Relaxed surfaces of MoNb (Pm-3m)

Miller indices refer to the conventional cell with roughly a = 3.2 Å. A slab's termination, or an adsorbate's site, needn't be the most stable one. Unless it was free, the lattice is the bulk crystal's, which may come from another functional.

A (110) slab (7 Mo and 7 Nb atoms), relaxed in r2SCAN:
14
Lattice="3.2189 0 0 0 4.5522 0 0 0 28.4367" pbc="T T F"
Nb 1.609 2.276 7.445
Mo 0 0 7.454
Mo 0 2.276 9.645
Nb 1.609 0 9.662
Mo 0 0 11.94
Nb 1.609 2.276 11.947
Nb 1.609 0 14.218
Mo 0 2.276 14.218
Mo 0 0 16.497
Nb 1.609 2.276 16.49
Nb 1.609 0 18.774
Mo 0 2.276 18.791
Mo 0 0 20.982
Nb 1.609 2.276 20.992

A (211) slab (12 Mo and 12 Nb atoms), relaxed in r2SCAN:
24
Lattice="4.5522 0 0 0 5.5753 0 0 0 29.2353" pbc="T T F"
Nb 0 2.718 7.55
Mo 0 5.531 7.58
Nb 2.276 0.92 8.703
Mo 2.276 3.709 8.691
Mo 0 1.876 9.992
Nb 0 4.659 10.01
Mo 2.276 0.002 11.331
Nb 2.276 2.788 11.339
Nb 0 0.932 12.644
Mo 0 3.72 12.647
Mo 2.276 1.863 13.963
Nb 2.276 4.652 13.968
Nb 0 2.781 15.267
Mo 0 5.571 15.272
Nb 2.276 0.927 16.592
Mo 2.276 3.714 16.588
Mo 0 1.857 17.904
Nb 0 4.646 17.896
Nb 2.276 2.774 19.225
Mo 2.276 5.558 19.243
Nb 0 0.939 20.533
Mo 0 3.725 20.544
Mo 2.276 1.902 21.655
Nb 2.276 4.716 21.685

A (111) slab (8 Mo and 8 Nb atoms), relaxed in r2SCAN with the first 6 atoms held:
16
Lattice="4.5522 0 0 2.2761 3.9424 0 0 0 28.7183" pbc="T T F"
Nb 4.552 2.628 12.036
Mo 0 0 12.965
Nb 2.276 1.314 13.895
Mo 4.552 2.628 14.824
Nb 0 0 15.753
Mo 2.276 1.314 16.682
Mo 0 0 7.674
Nb 2.276 1.314 8.388
Mo 4.552 2.628 9.142
Nb 0 0 10.18
Mo 2.276 1.314 11.071
Nb 4.552 2.628 17.627
Mo 0 0 18.558
Nb 2.276 1.314 19.51
Mo 4.552 2.628 20.317
Nb 0 0 21.096

A (210) slab (11 Mo and 11 Nb atoms), relaxed in r2SCAN with the first 10 atoms held:
22
Lattice="3.2189 0 0 0 7.1977 0 0 0 29.8952" pbc="T T F"
Nb 1.609 5.038 11.709
Mo 0 0 12.428
Nb 1.609 2.159 13.148
Mo 0 4.319 13.868
Nb 1.609 6.478 14.588
Mo 0 1.44 15.308
Nb 1.609 3.599 16.027
Mo 0 5.758 16.747
Nb 1.609 0.72 17.467
Mo 0 2.879 18.187
Nb 1.609 6.618 7.592
Mo 0 1.401 8.133
Nb 1.609 3.525 8.825
Mo 0 5.772 9.517
Nb 1.609 0.732 10.314
Mo 0 2.894 10.957
Nb 1.609 5.024 18.914
Mo 0 7.169 19.616
Nb 1.609 2.146 20.361
Mo 0 4.35 21.079
Nb 1.609 6.474 21.76
Mo 0 1.309 22.262

A (221) slab (30 Mo and 30 Nb atoms), relaxed in r2SCAN:
60
Lattice="4.5522 0 0 0 13.6567 0 0 0 30.8746" pbc="T T F"
Nb 0 0.808 7.657
Mo 2.276 2.296 8.062
Mo 0 9.178 8.216
Nb 0 3.797 8.523
Nb 2.276 10.677 8.537
Mo 2.276 5.326 9.04
Mo 0 12.116 9.049
Nb 2.276 -0.001 9.525
Nb 0 6.805 9.54
Mo 2.276 8.354 9.956
Mo 0 1.515 10.079
Nb 2.276 3.043 10.6
Nb 0 9.857 10.629
Mo 0 4.569 11.11
Mo 2.276 11.367 11.125
Nb 2.276 6.083 11.657
Nb 0 12.895 11.701
Mo 2.276 0.754 12.218
Mo 0 7.582 12.194
Nb 0 2.279 12.756
Nb 2.276 9.101 12.763
Mo 2.276 3.806 13.284
Mo 0 10.619 13.298
Nb 0 5.314 13.816
Nb 2.276 12.131 13.839
Mo 0 -0.001 14.368
Mo 2.276 6.825 14.363
Nb 2.276 1.521 14.89
Nb 0 8.34 14.912
Mo 0 3.042 15.429
Mo 2.276 9.856 15.445
Nb 2.276 4.558 15.962
Nb 0 11.377 15.984
Mo 0 6.073 16.512
Mo 2.276 12.899 16.507
Nb 0 0.767 17.035
Nb 2.276 7.584 17.059
Mo 2.276 2.279 17.576
Mo 0 9.092 17.591
Nb 0 3.797 18.112
Nb 2.276 10.619 18.119
Mo 2.276 5.316 18.681
Mo 0 12.144 18.657
Nb 2.276 0.003 19.173
Nb 0 6.815 19.217
Mo 0 1.531 19.75
Mo 2.276 8.329 19.765
Nb 2.276 3.041 20.246
Nb 0 9.855 20.274
Mo 2.276 11.383 20.796
Mo 0 4.544 20.919
Nb 2.276 6.093 21.335
Nb 0 12.899 21.35
Mo 2.276 0.782 21.825
Mo 0 7.572 21.834
Nb 0 2.221 22.338
Nb 2.276 9.101 22.352
Mo 2.276 3.72 22.659
Mo 0 10.602 22.812
Nb 2.276 12.09 23.218

A (310) slab (15 Mo and 15 Nb atoms), relaxed in r2SCAN:
30
Lattice="3.2189 0 0 0 10.1791 0 0 0 29.0308" pbc="T T F"
Mo 0 4.11 7.604
Nb 1.609 9.282 7.574
Mo 0 0.963 8.404
Nb 1.609 6.027 8.375
Nb 1.609 3.051 9.412
Mo 0 8.157 9.376
Mo 0 5.092 10.431
Nb 1.609 10.172 10.48
Mo 0 2.027 11.473
Nb 1.609 7.117 11.461
Nb 1.609 4.058 12.469
Mo 0 9.144 12.477
Nb 1.609 1.02 13.519
Mo 0 6.104 13.495
Mo 0 3.054 14.515
Nb 1.609 8.143 14.515
Mo 0 0.004 15.536
Nb 1.609 5.088 15.512
Nb 1.609 2.05 16.562
Mo 0 7.142 16.554
Mo 0 4.08 17.558
Nb 1.609 9.17 17.57
Mo 0 1.015 18.599
Nb 1.609 6.114 18.551
Nb 1.609 3.057 19.619
Mo 0 8.13 19.655
Mo 0 5.144 20.627
Nb 1.609 0.08 20.656
Mo 0 1.997 21.426
Nb 1.609 7.005 21.457
